Relaxed structures from a DFT study of the reaction S-H* + Hf(NMe2)4 → S-Hf(NMe2)3* + HNMe2 (first ligand exchange) on Ge(100)-(2×1), with one SH and one H on each dimer, and every SH on the same side of the row

They can include metastable forms and reference structures, such as a clean host or a free molecule. Learned potentials proposed many of the starting structures, and made any amorphous part.

A slab (C6Ge56H41HfN3S4), relaxed in r2SCAN+rVV10 with the first 32 atoms held:
111
Lattice="11.3135 0 0 0 11.3135 0 0 0 30" pbc="T T F"
H 3.677 0.849 6.008
H 9.332 0.846 6.002
H 4.809 1.98 6.006
H 10.468 1.982 6.001
H 0.847 3.673 6.001
H 6.505 3.678 6.008
H 1.982 4.81 6.002
H 7.637 4.81 6.006
H 3.674 6.502 6
H 9.333 6.506 6.008
H 4.812 7.638 6.001
H 10.465 7.64 6.005
H 0.85 9.334 6.009
H 6.503 9.33 6.001
H 1.98 10.467 6.006
H 7.641 10.466 6
Ge 2.828 0 6.938
Ge 8.485 0 6.938
Ge 0 2.828 6.938
Ge 5.657 2.828 6.938
Ge 2.828 5.657 6.938
Ge 8.485 5.657 6.938
Ge 0 8.485 6.938
Ge 5.657 8.485 6.938
Ge 1.414 1.414 8.353
Ge 7.071 1.414 8.353
Ge 4.243 4.243 8.353
Ge 9.899 4.243 8.353
Ge 1.414 7.071 8.353
Ge 7.071 7.071 8.353
Ge 4.243 9.899 8.353
Ge 9.899 9.899 8.353
Ge 11.287 0.025 9.76
Ge 2.809 2.85 9.762
Ge 8.507 2.807 9.756
Ge 0.023 5.634 9.757
Ge 5.636 5.676 9.763
Ge 2.849 8.465 9.756
Ge 8.463 8.507 9.76
Ge 5.677 11.292 9.757
Ge 4.246 1.414 11.09
Ge 7.074 4.236 11.089
Ge 9.902 7.069 11.083
Ge 1.414 9.903 11.081
Ge 9.895 1.42 11.257
Ge 1.415 4.243 11.255
Ge 4.238 7.072 11.251
Ge 7.067 9.901 11.252
Ge 8.495 5.649 12.447
Ge 0.013 8.477 12.443
Ge 2.83 11.309 12.449
Ge 5.672 2.814 12.461
Ge 8.474 0.007 12.712
Ge 11.31 2.837 12.716
Ge 2.826 5.661 12.715
Ge 5.648 8.488 12.707
Ge 1.495 1.342 13.995
Ge 6.989 1.48 14.043
Ge 4.337 4.173 13.989
Ge 9.826 4.331 14.021
Ge 7.137 6.981 13.979
Ge 1.335 7.153 14.018
Ge 9.978 9.823 13.971
Ge 4.156 9.976 14.007
Ge 8.989 7.976 15.233
Ge 0.527 10.785 15.243
Ge 5.106 0.514 15.283
Ge 3.353 2.325 15.259
Ge 7.978 3.346 15.283
Ge 6.201 5.121 15.285
Ge 10.788 6.196 15.286
Ge 2.304 9.009 15.279
H 5.434 0.085 16.718
H 8.357 3.019 16.736
H 11.2 5.82 16.717
H 2.664 8.653 16.73
S 8.29 8.845 17.192
S 11.262 0.211 17.286
S 2.664 3.004 17.291
H 3.545 4.033 17.337
S 5.492 5.798 17.281
H 7.531 7.781 17.541
H 10.605 10.4 17.632
H 6.719 1.489 17.856
H 9.172 5.093 18.177
H 5.403 2.497 18.476
H 9.724 6.74 18.506
H 9.027 1.844 18.688
C 6.349 2.009 18.75
C 9.398 5.808 18.983
N 7.323 2.968 19.236
Hf 6.684 4.869 19.281
H 6.115 1.244 19.504
H 10.248 5.393 19.545
C 8.587 2.345 19.562
N 8.236 6.017 19.832
H 9.3 3.086 19.926
H 5.296 7.067 20.184
H 8.459 1.584 20.344
H 8.751 7.969 20.445
H 3.682 6.439 20.52
N 5.242 5.012 20.659
C 4.737 6.364 20.817
C 8.481 6.992 20.87
H 3.459 4.02 21.19
H 4.937 3.047 21.303
C 4.525 4.045 21.457
H 9.307 6.678 21.523
H 7.593 7.119 21.49
H 4.829 6.714 21.854
H 4.592 4.28 22.528

A slab (C6Ge56H41HfN3S4), relaxed in r2SCAN+rVV10 with the first 32 atoms held:
111
Lattice="11.3135 0 0 0 11.3135 0 0 0 30" pbc="T T F"
H 3.677 0.849 6.008
H 9.332 0.846 6.002
H 4.809 1.98 6.006
H 10.468 1.982 6.001
H 0.847 3.673 6.001
H 6.505 3.678 6.008
H 1.982 4.81 6.002
H 7.637 4.81 6.006
H 3.674 6.502 6
H 9.333 6.506 6.008
H 4.812 7.638 6.001
H 10.465 7.64 6.005
H 0.85 9.334 6.009
H 6.503 9.33 6.001
H 1.98 10.467 6.006
H 7.641 10.466 6
Ge 2.828 0 6.938
Ge 8.485 0 6.938
Ge 0 2.828 6.938
Ge 5.657 2.828 6.938
Ge 2.828 5.657 6.938
Ge 8.485 5.657 6.938
Ge 0 8.485 6.938
Ge 5.657 8.485 6.938
Ge 1.414 1.414 8.353
Ge 7.071 1.414 8.353
Ge 4.243 4.243 8.353
Ge 9.899 4.243 8.353
Ge 1.414 7.071 8.353
Ge 7.071 7.071 8.353
Ge 4.243 9.899 8.353
Ge 9.899 9.899 8.353
Ge 11.295 0.022 9.764
Ge 2.806 2.847 9.763
Ge 8.51 2.805 9.756
Ge 0.021 5.634 9.756
Ge 5.635 5.682 9.76
Ge 2.847 8.468 9.759
Ge 8.459 8.509 9.76
Ge 5.676 11.293 9.756
Ge 4.242 1.407 11.091
Ge 7.077 4.244 11.078
Ge 9.899 7.07 11.079
Ge 1.423 9.906 11.097
Ge 9.904 1.418 11.256
Ge 1.405 4.237 11.253
Ge 4.237 7.074 11.251
Ge 7.066 9.906 11.252
Ge 5.667 2.826 12.437
Ge 8.502 5.644 12.446
Ge 0.001 8.481 12.442
Ge 2.843 11.309 12.48
Ge 8.478 0.013 12.708
Ge 11.311 2.828 12.731
Ge 2.817 5.655 12.699
Ge 5.646 8.496 12.709
Ge 1.508 1.347 14.026
Ge 6.995 1.51 14.008
Ge 4.303 4.147 13.968
Ge 9.813 4.319 14.035
Ge 7.146 6.993 13.961
Ge 1.326 7.141 13.995
Ge 9.973 9.829 13.983
Ge 4.173 9.971 14.051
Ge 6.147 5.154 15.222
Ge 9.009 7.955 15.228
Ge 5.162 0.531 15.287
Ge 3.382 2.303 15.308
Ge 7.933 3.374 15.293
Ge 10.791 6.183 15.281
Ge 2.292 8.979 15.271
Ge 0.534 10.777 15.251
H 5.588 0.226 16.729
H 8.286 3.005 16.744
H 11.152 5.844 16.735
H 2.593 8.545 16.711
S 5.483 5.989 17.199
S 11.294 0.165 17.318
S 2.834 3.13 17.291
S 8.417 8.723 17.266
H 4.62 4.972 17.447
H 10.657 10.336 17.647
H 7.917 7.551 17.705
H 4.268 9.933 17.666
H 2.735 10.657 18.182
C 3.721 10.322 18.536
H 6.375 10.643 18.799
H 5.923 2.88 18.963
N 4.442 0.089 19.18
H 3.552 9.476 19.219
Hf 3.393 1.794 19.338
C 5.753 10.993 19.634
H 5.906 4.432 19.796
H 11.206 2.427 19.873
C 5.78 3.352 19.945
H 1.306 3.475 20.031
H 6.266 0.509 20.123
N 1.7 1.426 20.344
C 0.822 2.578 20.441
H 5.68 10.165 20.354
H 0.169 11.289 20.355
N 4.472 3.03 20.49
H 6.59 2.999 20.599
H 1.786 10.694 20.771
C 1.104 0.225 20.877
H 0.558 2.799 21.484
H 4.277 4.76 21.682
C 4.228 3.665 21.764
H 0.866 0.338 21.944
H 3.241 3.392 22.139
H 4.972 3.36 22.513
